Relaxed structures from a DFT study of these cases:
- Al on Zn's site near the interface of amorphous HfO2 on amorphous InGaZn4O7
- Al on Zn's site with added H near the interface of amorphous HfO2 on amorphous InGaZn4O7

They can include metastable forms and reference structures, such as a clean host or a free molecule. Learned potentials proposed many of the starting structures, and made any amorphous part.

A periodic cell (AlGa11Hf40In11O157Zn43, charge +1), relaxed in r2SCAN:
263
Lattice="11 0 0 0 11 0 0 0 26.5684" pbc="T T T"
O 4.417 8.632 0.091
O 2.968 6.486 0.64
O 10.966 7.13 0.597
In 1.462 2.548 0.845
O 6.81 8.991 0.883
O 9.736 9.505 0.934
Zn 0.157 10.814 1.045
Zn 7.345 7.123 1.112
O 6.187 5.557 1.321
Zn 2.849 8.4 1.327
Zn 5.884 1.829 1.43
O 5.175 0.006 1.507
O 1.315 4.51 1.489
O 1.866 9.992 1.475
In 8.003 10.552 1.564
Zn 4.409 5.98 1.92
O 10.844 1.601 2.027
Zn 3.328 0.088 2.138
Zn 10.191 7.944 2.226
O 7.769 1.475 2.312
Zn 5.567 9.207 2.437
O 2.607 1.881 2.493
O 5.353 3.282 2.586
O 8.883 4.134 2.713
Zn 6.909 4.368 2.703
O 4.285 7.846 2.744
Ga 9.282 2.368 2.783
O 8.436 7.26 2.805
Zn 1.475 5.2 3.235
O 7.073 9.977 3.568
Zn 0.966 1.857 3.715
O 3.44 5.496 3.654
In 3.711 3.231 3.762
O 0.106 6.469 3.765
O 10.288 9.121 4.027
O 3.993 10.555 3.982
In 9.018 5.703 4.152
Zn 5.785 0.239 4.368
Ga 3.743 7.213 4.408
Zn 8.191 8.654 4.403
O 9.938 1.869 4.521
O 1.701 3.547 4.478
O 7.047 4.885 4.637
O 2.218 8.333 4.629
Zn 10.146 10.927 4.745
Ga 0.443 7.904 4.876
O 1.271 0.326 5.089
O 4.997 2.066 5.051
Ga 2.731 10.06 5.16
Zn 6.321 3.372 5.5
O 8.218 7.21 5.693
O 5.01 7.434 5.685
Zn 0.922 4.627 5.931
O 9.944 4.944 5.941
Zn 6.459 6.175 6.049
Zn 9.492 3.029 6.116
O 8.957 10.457 6.196
O 6.019 10.836 6.355
Ga 1.194 1.356 6.654
O 2.045 5.984 6.705
O 0.128 7.851 6.705
Zn 4.631 1.228 6.766
O 7.716 2.417 6.755
Zn 5.302 9.016 6.773
O 5.346 4.597 6.918
O 3.339 9.683 6.871
Ga 7.661 0.501 6.966
O 0.357 2.942 6.973
O 2.836 1.245 7.449
In 9.382 6.577 7.351
Zn 10.171 9.543 7.436
Zn 3.647 5.238 7.51
O 0.316 0.142 7.766
Al 1.5 7.176 7.987
O 7.72 5.446 8.076
O 6.246 8.256 8.337
In 6.568 3.629 8.43
O 5.25 1.984 8.483
Ga 2.536 10.358 8.454
Zn 0.707 3.928 8.713
O 0.08 5.904 8.724
O 7.654 0.228 8.773
O 9.337 8.359 8.778
O 1.399 8.828 8.831
O 3.2 6.867 8.908
O 2.636 4.091 8.952
Zn 3.314 2.283 9.19
Ga 0.234 0.951 9.448
Zn 4.523 8.262 9.447
Zn 5.658 0.49 9.621
In 6.743 6.437 9.626
O 4.12 10.167 9.578
O 2.011 0.648 9.846
O 10.729 2.646 9.781
In 7.623 9.316 9.823
O 5.337 4.892 10.021
O 7.355 3.122 10.42
In 10.918 8.994 10.411
O 10.075 10.917 10.377
Zn 8.177 1.325 10.46
In 3.305 5.438 10.517
Ga 10.331 5.978 10.467
O 8.483 6.143 10.847
O 6.008 7.975 10.842
O 4.062 2.062 11.017
O 6.822 10.974 11.106
O 0.493 7.17 11.192
Zn 5.568 3.314 11.375
O 8.898 8.905 11.508
In 3.314 10.943 11.529
Zn 8.434 4.282 11.617
O 10.439 4.562 11.657
Zn 10.762 2.633 11.761
O 1.551 9.769 11.924
O 2.267 4.562 12.118
O 3.71 6.88 12.079
Zn 2.083 7.947 12.216
O 9.062 1.616 12.281
Zn 9.382 10.659 12.271
Zn 2.74 2.623 12.408
Zn 8.324 7.402 12.568
Ga 5.161 7.928 12.596
O 4.689 9.713 12.595
O 0.997 1.804 12.955
Zn 6.344 10.778 12.974
Zn 0.537 5.451 13.085
O 5.125 4.005 13.156
O 3.713 0.927 13.44
O 6.567 7.013 13.399
O 8.177 4.109 13.533
Zn 3.457 5.076 13.657
Zn 1.034 10.851 13.704
O 6.536 1.621 13.783
O 1.409 7.094 13.808
Ga 8.268 2.283 13.878
O 9.576 6.651 13.867
O 10.201 9.956 13.869
Zn 6.475 5.077 13.959
O 7.164 9.578 14.279
O 2.936 3.171 14.403
Zn 10.765 8.113 14.35
O 10.909 4.249 14.612
Zn 4.066 10.248 14.607
Hf 4.797 2.223 14.69
O 4.526 8.174 14.711
O 2.185 9.694 14.871
Hf 1.112 2.672 14.986
O 9.331 1.519 15.172
Hf 9.273 5.252 15.343
Hf 2.59 7.691 15.446
Hf 8.745 10.31 15.378
O 3.104 5.73 15.457
Hf 6.509 7.832 15.536
O 0.992 0.829 15.586
O 7.258 5.878 15.597
O 4.755 0.665 16.011
O 5.091 3.749 16.041
O 8.475 8.327 16.107
O 8.193 3.737 16.206
O 0.657 7.929 16.175
O 7.53 0.461 16.526
O 10.256 9.982 16.62
O 1.807 3.297 16.804
Hf 1.319 10.262 16.873
O 5.389 6.57 17.016
O 5.88 9.098 17.01
Hf 3.371 4.608 17.142
O 9.819 6.013 17.116
Hf 8.729 2.055 17.226
O 2.916 8.779 17.194
Hf 6.599 4.707 17.372
Hf 10.106 8.018 17.477
Hf 5.847 0.065 17.666
O 1.946 0.689 18.084
O 10.241 3.503 18.064
Hf 4.479 7.919 18.199
O 10.161 1.018 18.286
O 7.247 2.866 18.327
O 2.972 6.225 18.31
Hf 0.902 2.293 18.517
O 4.889 4.265 18.502
O 7.688 5.803 18.73
O 0.34 9.382 18.654
O 8.751 8.665 18.915
O 7.506 0.295 18.991
O 4.739 9.874 18.975
O 5.091 1.487 19.204
O 2.32 3.798 19.202
Hf 9.566 5.098 19.183
O 0.276 6.827 19.309
Hf 9.366 10.6 19.573
O 5.64 7.407 19.835
Hf 4.189 3.224 20.092
Hf 1.842 5.67 20.08
Hf 7.211 1.987 20.311
Hf 7.665 7.681 20.293
O 8.649 3.635 20.383
Hf 1.074 8.771 20.386
O 0.627 1.992 20.521
O 2.757 7.562 20.61
O 2.399 10.304 20.59
Hf 4.359 10.968 20.562
O 10.947 4.665 20.743
O 8.986 1.121 20.843
O 8.983 6.394 20.932
O 5.9 3.413 21.107
O 10.88 10.339 21.061
O 3.335 1.667 21.187
O 3.565 4.985 21.194
O 8.354 9.513 21.289
O 6.169 0.518 21.427
Hf 10.009 2.739 21.577
Hf 4.695 7.375 21.671
Hf 1.583 0.723 21.85
O 4.726 9.437 21.888
O 10.957 7.974 22.075
O 6.724 7.97 22.159
O 1.406 5.937 22.321
Hf 10.221 5.891 22.462
O 7.866 2.538 22.668
O 5.736 5.881 22.655
Hf 6.62 10.028 22.694
O 1.727 3.232 22.94
Hf 9.909 9.869 22.869
O 10.837 1.147 22.958
Hf 6.542 4.068 22.968
O 1.596 9.723 23.033
Hf 2.943 4.659 23.138
O 10.308 3.942 23.216
O 8.284 5.49 23.436
O 3.572 7.323 23.365
Hf 1.538 7.702 23.48
O 4.624 3.479 23.626
O 8.294 10.887 23.555
O 2.368 0.99 23.794
O 8.854 8.267 23.801
Hf 7.129 7.078 24.099
O 5.731 0.607 24.238
Hf 0.536 2.474 24.491
O 10.968 6.722 24.517
O 6.079 8.899 24.489
Hf 7.769 1.515 24.638
O 2.462 5.692 24.845
O 10.765 9.698 24.786
Hf 4.062 1.891 24.857
Zn 9.143 4.151 24.907
O 7.185 3.583 24.967
Hf 1.837 10.438 25.022
O 9.55 2.107 25.118
O 5.617 6.121 25.263
O 2.138 8.414 25.309
Hf 3.933 7.165 25.445
O 2.398 2.933 25.579
Hf 9.859 8.101 25.669
O 3.668 0.037 25.773
O 10.993 4.113 25.764
O 8.202 6.995 25.925
Hf 5.578 10.205 26.027
O 0.823 0.905 26.064
O 7.3 0.407 26.307
Zn 5.924 4.408 26.261
O 5.102 2.626 26.386
Hf 1.095 5.664 26.399

A periodic cell (AlGa11Hf40In11O157Zn43, charge +1), relaxed in r2SCAN:
263
Lattice="11 0 0 0 11 0 0 0 26.5684" pbc="T T T"
O 4.423 8.635 0.117
O 10.971 7.118 0.577
O 2.975 6.496 0.657
In 1.501 2.511 0.87
O 6.842 8.998 0.86
O 9.758 9.506 0.901
Zn 7.364 7.118 1.102
Zn 0.203 10.789 1.072
O 6.211 5.55 1.313
Zn 5.903 1.812 1.427
Zn 2.874 8.397 1.377
O 1.339 4.484 1.498
In 8.036 10.556 1.549
O 1.88 9.971 1.593
O 5.169 10.993 1.557
Zn 4.436 5.981 1.909
O 10.881 1.587 2.047
Zn 3.345 0.061 2.248
Zn 10.194 7.936 2.195
O 7.807 1.462 2.325
Zn 5.621 9.179 2.421
O 2.637 1.872 2.537
O 5.401 3.269 2.593
O 8.915 4.13 2.704
Zn 6.945 4.374 2.697
Ga 9.317 2.366 2.784
O 8.445 7.254 2.794
O 4.352 7.83 2.763
Zn 1.505 5.188 3.243
O 3.482 5.482 3.638
O 7.09 9.964 3.57
O 0.121 6.465 3.723
Zn 0.994 1.876 3.753
In 3.754 3.241 3.769
O 10.294 9.129 3.971
In 9.06 5.702 4.144
O 3.991 10.548 4.118
Zn 5.808 0.22 4.363
Ga 3.79 7.182 4.417
Zn 8.232 8.653 4.398
O 9.973 1.875 4.528
O 1.752 3.567 4.51
O 2.238 8.297 4.496
O 7.096 4.893 4.64
Zn 10.149 10.924 4.719
Ga 0.455 7.915 4.808
O 5.057 2.042 5.026
O 1.245 0.267 5.087
Ga 2.686 9.979 5.2
Zn 6.378 3.357 5.458
O 8.317 7.217 5.697
O 5.082 7.396 5.694
O 10.021 4.945 5.917
Zn 1.009 4.694 5.983
Zn 9.552 3.043 6.118
Zn 6.54 6.117 6.124
O 8.921 10.43 6.14
O 6.013 10.813 6.387
Ga 1.184 1.303 6.65
O 2.17 6.148 6.585
Zn 4.673 1.284 6.748
O 7.746 2.421 6.741
O 0.271 7.981 6.655
Zn 5.555 8.946 6.695
O 5.296 4.505 6.856
O 3.016 9.24 6.921
Ga 7.684 0.511 6.956
O 0.447 2.936 6.95
O 2.868 0.981 7.343
In 9.453 6.557 7.366
Zn 10.17 9.547 7.381
Zn 3.659 5.269 7.472
Al 2.006 7.723 7.579
O 0.208 0.191 7.76
O 7.584 5.526 7.961
In 6.527 3.656 8.409
O 6.343 8.319 8.355
O 5.197 2.005 8.486
Ga 2.576 10.404 8.489
Zn 0.621 3.862 8.734
O 9.384 8.363 8.745
O 7.68 0.27 8.765
O 10.671 5.553 8.755
O 3.358 6.981 8.782
O 2.585 4.12 8.895
O 1.462 8.921 8.895
Zn 3.301 2.334 9.218
Zn 4.616 8.348 9.45
Ga 0.208 0.913 9.47
Zn 5.694 0.533 9.628
In 6.727 6.448 9.632
O 4.152 10.231 9.559
O 2.023 0.757 9.818
O 10.636 2.581 9.816
In 7.685 9.345 9.819
O 5.279 4.92 9.982
O 7.314 3.144 10.399
In 3.226 5.538 10.426
In 10.914 8.903 10.356
O 10.086 10.84 10.387
Zn 8.196 1.37 10.451
Ga 10.258 5.886 10.492
O 6.029 7.999 10.85
O 8.409 6.108 10.889
O 4.06 2.082 11.033
O 0.516 7.07 11.109
O 6.857 10.981 11.095
Zn 5.526 3.383 11.355
O 8.912 8.85 11.504
In 3.307 10.974 11.536
Zn 8.377 4.257 11.658
O 10.383 4.525 11.74
Zn 10.733 2.612 11.787
O 1.551 9.79 11.905
O 3.687 6.92 12.023
O 2.265 4.595 12.063
Zn 2.05 7.965 12.194
O 9.04 1.591 12.288
Zn 9.39 10.622 12.253
Zn 2.719 2.663 12.39
Zn 8.282 7.379 12.575
Ga 5.141 7.943 12.585
O 4.691 9.735 12.572
O 0.998 1.809 12.959
Zn 6.349 10.781 12.958
Zn 0.532 5.455 13.076
O 5.112 4.022 13.151
O 6.525 7.01 13.411
O 3.691 0.931 13.453
O 8.148 4.095 13.57
Zn 3.445 5.102 13.615
Zn 1.025 10.859 13.698
O 6.516 1.615 13.784
O 1.389 7.11 13.786
Ga 8.248 2.267 13.885
O 9.551 6.653 13.876
O 10.193 9.959 13.871
Zn 6.448 5.072 14.001
Zn 10.741 8.115 14.348
O 7.159 9.578 14.268
O 2.926 3.199 14.379
O 10.912 4.262 14.63
Zn 4.054 10.259 14.606
Hf 4.781 2.232 14.68
O 4.505 8.199 14.696
O 2.167 9.707 14.872
Hf 1.113 2.685 14.985
O 9.317 1.521 15.18
Hf 9.267 5.251 15.351
O 3.1 5.747 15.428
Hf 2.571 7.705 15.436
Hf 8.733 10.316 15.373
Hf 6.495 7.841 15.53
O 0.978 0.845 15.591
O 7.254 5.89 15.611
O 4.739 0.686 16.017
O 5.093 3.768 16.024
O 8.457 8.339 16.113
O 8.188 3.747 16.228
O 0.64 7.928 16.167
O 7.514 0.467 16.521
O 10.244 9.989 16.617
O 1.822 3.307 16.8
Hf 1.306 10.277 16.871
O 5.369 6.578 17.011
O 5.857 9.109 16.998
Hf 3.376 4.629 17.119
O 9.807 6.021 17.125
Hf 8.716 2.055 17.235
O 2.9 8.786 17.189
Hf 6.595 4.716 17.38
Hf 10.091 8.028 17.474
Hf 5.834 0.075 17.66
O 1.941 0.699 18.081
O 10.24 3.51 18.069
Hf 4.462 7.927 18.197
O 10.158 1.026 18.288
O 7.239 2.877 18.338
O 2.96 6.232 18.297
Hf 0.902 2.306 18.516
O 4.879 4.269 18.492
O 7.678 5.814 18.741
O 0.325 9.392 18.651
O 8.739 8.673 18.916
O 7.507 0.313 18.984
O 4.737 9.88 18.974
O 5.084 1.493 19.204
O 2.312 3.805 19.209
Hf 9.56 5.105 19.187
O 0.274 6.84 19.315
Hf 9.361 10.607 19.569
O 5.632 7.414 19.831
Hf 4.182 3.232 20.087
Hf 1.84 5.678 20.075
Hf 7.206 1.993 20.317
Hf 7.656 7.684 20.293
O 8.645 3.641 20.39
Hf 1.069 8.776 20.379
O 0.626 2.001 20.522
O 2.759 7.574 20.594
O 2.392 10.315 20.566
Hf 4.352 10.975 20.559
O 10.944 4.673 20.744
O 8.982 1.124 20.848
O 8.982 6.404 20.933
O 5.892 3.418 21.108
O 10.876 10.347 21.058
O 3.328 1.674 21.186
O 3.568 5.003 21.185
O 8.345 9.521 21.29
O 6.164 0.52 21.426
Hf 10.009 2.742 21.577
Hf 4.687 7.382 21.667
Hf 1.581 0.722 21.842
O 4.712 9.444 21.891
O 10.95 7.99 22.073
O 6.711 7.979 22.16
O 1.406 5.956 22.315
Hf 10.223 5.895 22.46
O 7.856 2.536 22.672
O 5.728 5.886 22.654
Hf 6.603 10.036 22.702
Hf 9.886 9.874 22.854
O 10.842 1.156 22.959
O 1.737 3.273 22.975
Hf 6.541 4.075 22.966
O 1.638 9.73 23.009
Hf 2.961 4.696 23.14
O 10.303 3.945 23.215
O 8.275 5.494 23.43
O 3.56 7.301 23.361
Hf 1.529 7.719 23.477
O 4.626 3.491 23.637
O 8.281 10.888 23.567
O 2.369 1.01 23.787
O 8.837 8.275 23.797
Hf 7.119 7.08 24.097
O 5.724 0.608 24.24
Hf 0.542 2.483 24.499
O 10.965 6.723 24.498
O 6.057 8.902 24.498
Hf 7.766 1.525 24.641
O 10.786 9.675 24.745
Hf 4.062 1.9 24.859
Zn 9.142 4.159 24.906
O 2.468 5.69 24.868
O 7.186 3.589 24.967
Hf 1.845 10.447 24.994
O 9.549 2.105 25.118
O 5.609 6.128 25.265
O 2.153 8.431 25.302
Hf 3.926 7.179 25.455
O 2.395 2.923 25.605
Hf 9.863 8.095 25.65
O 3.665 0.038 25.775
O 10.985 4.118 25.762
O 8.209 6.983 25.913
Hf 5.571 10.209 26.036
O 0.831 0.881 26.073
O 7.273 0.439 26.328
Zn 5.923 4.408 26.258
O 5.101 2.624 26.394
Hf 1.105 5.642 26.416

A periodic cell (AlGa11Hf40In11O157Zn43, net moment 1 μB), relaxed in r2SCAN:
263
Lattice="11 0 0 0 11 0 0 0 26.5684" pbc="T T T"
O 4.423 8.627 0.103
O 10.965 7.11 0.568
O 2.978 6.483 0.653
In 1.504 2.505 0.877
O 6.834 8.996 0.864
O 9.756 9.498 0.889
Zn 7.363 7.119 1.108
Zn 0.194 10.788 1.077
O 6.212 5.549 1.302
Zn 5.89 1.813 1.446
Zn 2.889 8.388 1.388
O 1.333 4.48 1.495
O 1.894 9.974 1.53
O 5.168 10.99 1.541
In 8.036 10.549 1.556
Zn 4.437 5.957 1.917
O 10.876 1.584 2.036
Zn 3.343 0.057 2.244
Zn 10.192 7.926 2.198
O 7.799 1.469 2.302
Zn 5.621 9.18 2.44
O 2.635 1.864 2.539
O 5.372 3.291 2.57
O 8.909 4.133 2.689
Zn 6.936 4.369 2.697
Ga 9.31 2.368 2.779
O 8.438 7.257 2.789
O 4.352 7.821 2.754
Zn 1.493 5.184 3.247
O 3.472 5.479 3.632
O 7.093 9.97 3.567
O 0.114 6.475 3.701
Zn 0.986 1.873 3.755
In 3.75 3.238 3.787
O 10.297 9.13 3.955
In 9.053 5.703 4.142
O 3.998 10.533 4.101
Zn 5.81 0.221 4.376
Ga 3.783 7.175 4.417
Zn 8.237 8.667 4.418
O 9.966 1.873 4.518
O 1.738 3.568 4.5
O 2.238 8.301 4.476
O 7.09 4.891 4.63
Zn 10.15 10.923 4.715
Ga 0.457 7.916 4.8
O 5.064 2.039 5.02
O 1.244 0.261 5.079
Ga 2.692 9.977 5.197
Zn 6.389 3.353 5.472
O 8.318 7.213 5.691
O 5.087 7.392 5.678
O 10.025 4.945 5.908
Zn 1.012 4.694 5.984
Zn 9.556 3.041 6.119
Zn 6.54 6.113 6.125
O 8.911 10.401 6.121
O 6.009 10.808 6.39
Ga 1.185 1.298 6.645
O 2.181 6.149 6.573
O 0.281 7.98 6.647
O 7.754 2.41 6.738
Zn 5.541 8.939 6.695
Zn 4.678 1.292 6.751
Ga 7.69 0.499 6.945
O 0.451 2.935 6.948
O 5.301 4.498 6.858
O 3.031 9.225 6.914
O 2.87 0.957 7.325
In 9.456 6.551 7.363
Zn 10.173 9.541 7.37
Zn 3.659 5.255 7.47
Al 2.012 7.718 7.572
O 0.187 0.199 7.749
O 7.594 5.52 7.955
In 6.544 3.641 8.408
O 6.347 8.311 8.351
O 5.191 2 8.498
Ga 2.591 10.399 8.484
Zn 0.621 3.858 8.73
O 9.397 8.363 8.746
O 7.688 0.262 8.759
O 10.683 5.556 8.76
O 3.353 6.976 8.785
O 2.585 4.114 8.896
O 1.468 8.924 8.887
Zn 3.305 2.333 9.226
Zn 4.621 8.34 9.432
Ga 0.211 0.913 9.461
Zn 5.714 0.51 9.605
In 6.726 6.434 9.626
O 4.159 10.225 9.565
O 2.028 0.754 9.809
O 10.635 2.579 9.82
In 7.693 9.333 9.812
O 5.274 4.914 9.999
In 10.919 8.899 10.346
Zn 8.204 1.368 10.445
O 7.317 3.138 10.416
In 3.223 5.535 10.426
O 10.101 10.839 10.396
Ga 10.262 5.884 10.495
O 6.021 7.99 10.848
O 8.412 6.109 10.896
O 4.046 2.086 11.053
O 0.521 7.071 11.12
O 6.867 10.977 11.095
Zn 5.524 3.379 11.355
O 8.916 8.848 11.509
In 3.319 10.978 11.533
Zn 8.379 4.256 11.659
O 10.383 4.525 11.749
Zn 10.734 2.609 11.785
O 1.567 9.792 11.917
O 2.253 4.599 12.074
O 3.689 6.892 12.071
Zn 2.056 7.962 12.195
Zn 9.389 10.618 12.25
O 9.044 1.587 12.296
Zn 2.71 2.672 12.393
Zn 8.283 7.373 12.568
Ga 5.148 7.941 12.568
O 4.694 9.731 12.585
O 0.995 1.812 12.972
Zn 6.356 10.779 12.952
Zn 0.548 5.453 13.073
O 5.118 4.017 13.164
O 6.523 7.018 13.421
O 3.693 0.927 13.47
O 8.156 4.099 13.583
Zn 3.46 5.123 13.602
Zn 1.032 10.86 13.694
O 6.519 1.61 13.794
O 1.384 7.12 13.796
Ga 8.249 2.267 13.882
O 9.543 6.66 13.888
O 10.195 9.967 13.878
Zn 6.454 5.077 13.997
Zn 10.738 8.12 14.344
O 7.152 9.583 14.282
O 2.929 3.206 14.384
O 10.92 4.27 14.642
Zn 4.059 10.258 14.609
Hf 4.782 2.234 14.678
O 4.501 8.209 14.727
O 2.166 9.717 14.886
Hf 1.117 2.69 14.986
O 9.312 1.528 15.189
Hf 9.268 5.253 15.349
O 3.102 5.752 15.43
Hf 2.57 7.71 15.439
Hf 8.731 10.323 15.373
Hf 6.492 7.844 15.532
O 0.972 0.853 15.604
O 7.252 5.894 15.617
O 4.743 0.693 16.029
O 5.095 3.768 16.035
O 8.455 8.345 16.117
O 8.189 3.754 16.242
O 0.636 7.941 16.173
O 7.515 0.469 16.53
O 10.236 9.998 16.627
O 1.828 3.308 16.806
Hf 1.299 10.278 16.871
O 5.369 6.575 17.019
O 5.861 9.108 17.01
Hf 3.381 4.63 17.113
O 9.806 6.025 17.128
Hf 8.717 2.058 17.238
O 2.892 8.784 17.202
Hf 6.595 4.719 17.383
Hf 10.084 8.032 17.471
Hf 5.834 0.076 17.664
O 1.941 0.695 18.088
O 10.245 3.513 18.07
Hf 4.46 7.928 18.199
O 10.158 1.031 18.295
O 7.239 2.876 18.345
O 2.961 6.227 18.302
Hf 0.906 2.304 18.516
O 4.88 4.272 18.499
O 7.679 5.817 18.748
O 0.314 9.395 18.657
O 8.734 8.672 18.917
O 7.507 0.312 18.991
O 4.735 9.88 18.979
O 5.082 1.492 19.208
O 2.312 3.799 19.218
Hf 9.564 5.107 19.187
O 0.278 6.841 19.319
Hf 9.362 10.605 19.57
O 5.63 7.413 19.832
Hf 4.183 3.23 20.088
Hf 1.843 5.675 20.076
Hf 7.21 1.992 20.322
Hf 7.656 7.679 20.291
O 8.649 3.641 20.389
Hf 1.069 8.772 20.378
O 0.631 1.997 20.523
O 2.762 7.573 20.594
O 2.393 10.311 20.569
Hf 4.353 10.973 20.563
O 10.948 4.671 20.74
O 8.987 1.123 20.849
O 8.985 6.404 20.935
O 5.893 3.417 21.11
O 10.879 10.346 21.061
O 3.33 1.671 21.194
O 3.57 5.003 21.186
O 8.348 9.518 21.289
O 6.165 0.518 21.426
Hf 10.015 2.742 21.576
Hf 4.687 7.38 21.667
Hf 1.582 0.717 21.847
O 4.713 9.443 21.895
O 10.954 7.99 22.069
O 6.712 7.978 22.156
O 1.407 5.953 22.312
Hf 10.224 5.894 22.464
O 5.734 5.884 22.643
O 7.854 2.535 22.666
Hf 6.607 10.034 22.703
Hf 9.889 9.872 22.855
O 10.842 1.156 22.957
O 1.737 3.268 22.975
Hf 6.542 4.074 22.968
O 1.644 9.727 23.015
Hf 2.96 4.692 23.14
O 10.302 3.945 23.21
O 8.275 5.493 23.429
O 3.562 7.29 23.36
Hf 1.53 7.716 23.476
O 4.626 3.489 23.635
O 8.286 10.892 23.559
O 2.362 1.006 23.793
O 8.838 8.274 23.793
Hf 7.119 7.08 24.097
O 5.729 0.606 24.233
Hf 0.545 2.474 24.504
O 10.96 6.721 24.486
O 6.068 8.902 24.493
Hf 7.764 1.52 24.645
O 10.787 9.67 24.742
Hf 4.066 1.895 24.857
Zn 9.146 4.154 24.904
O 2.461 5.682 24.864
O 7.191 3.587 24.966
Hf 1.849 10.439 25.009
O 9.55 2.102 25.112
O 5.607 6.117 25.252
O 2.15 8.417 25.3
Hf 3.923 7.165 25.458
O 2.401 2.916 25.609
Hf 9.861 8.094 25.652
O 3.672 0.033 25.765
O 10.987 4.114 25.753
O 8.204 6.986 25.91
Hf 5.577 10.203 26.041
O 0.827 0.88 26.065
O 7.292 0.414 26.312
Zn 5.93 4.401 26.263
O 5.117 2.609 26.382
Hf 1.105 5.636 26.42
